Relaxed structures: Mn2Ga2Sn

The outermost plane of Ga on both faces of a (0001) film of Mn2Ga2Sn was replaced by Al, Cd or Pb. The film has 15 atoms in its cell. They relaxed, at the in-plane lattice that an earlier step gave it.

A (0001) film of Mn2Ga2Sn, about 15 Å thick (on the ordered crystal's own axes), spin-polarized, relaxed in PBEsol (GPAW):
15
Lattice="4.338 0 0 -2.169 3.7569 0 0 0 26.7113" pbc="T T F"
Ga 0 2.505 6.512
Mn 2.169 1.252 7.647
Sn 0 0 8.305
Mn 0 2.505 9.026
Ga 2.169 1.252 10.258
Ga 0 2.505 11.483
Mn 2.169 1.252 12.764
Sn 0 0 13.356
Mn 0 2.505 13.948
Ga 2.169 1.252 15.228
Ga 0 2.505 16.453
Mn 2.169 1.252 17.685
Sn 0 0 18.406
Mn 0 2.505 19.065
Ga 2.169 1.252 20.199

A (0001) film of Mn2Ga2Sn, about 15 Å thick (on the ordered crystal's own axes), with Al for the outermost Ga, spin-polarized, relaxed in PBEsol (GPAW):
15
Lattice="4.338 0 0 -2.169 3.7569 0 0 0 26.646" pbc="T T F"
Al 0 2.505 6.52
Mn 2.169 1.252 7.675
Sn 0 0 8.171
Mn 0 2.505 8.994
Ga 2.169 1.252 10.217
Ga 0 2.505 11.456
Mn 2.169 1.252 12.723
Sn 0 0 13.323
Mn 0 2.505 13.923
Ga 2.169 1.252 15.19
Ga 0 2.505 16.429
Mn 2.169 1.252 17.652
Sn 0 0 18.475
Mn 0 2.505 18.971
Al 2.169 1.252 20.126

A (0001) film of Mn2Ga2Sn, about 15 Å thick (on the ordered crystal's own axes), with Cd for the outermost Ga, spin-polarized, relaxed in PBEsol (GPAW):
15
Lattice="4.338 0 0 -2.169 3.7569 0 0 0 26.646" pbc="T T F"
Cd 0 2.505 6.242
Mn 2.169 1.252 7.725
Sn 0 0 8.219
Mn 0 2.505 8.98
Ga 2.169 1.252 10.236
Ga 0 2.505 11.447
Mn 2.169 1.252 12.735
Sn 0 0 13.323
Mn 0 2.505 13.911
Ga 2.169 1.252 15.199
Ga 0 2.505 16.41
Mn 2.169 1.252 17.666
Sn 0 0 18.427
Mn 0 2.505 18.921
Cd 2.169 1.252 20.404

A (0001) film of Mn2Ga2Sn, about 15 Å thick (on the ordered crystal's own axes), with Pb for the outermost Ga, spin-polarized, relaxed in PBEsol (GPAW):
15
Lattice="4.338 0 0 -2.169 3.7569 0 0 0 26.646" pbc="T T F"
Pb 0 2.505 6.024
Mn 2.169 1.252 7.767
Sn 0 0 8.239
Mn 0 2.505 8.95
Ga 2.169 1.252 10.256
Ga 0 2.505 11.42
Mn 2.169 1.252 12.752
Sn 0 0 13.323
Mn 0 2.505 13.894
Ga 2.169 1.252 15.226
Ga 0 2.505 16.39
Mn 2.169 1.252 17.696
Sn 0 0 18.407
Mn 0 2.505 18.879
Pb 2.169 1.252 20.622
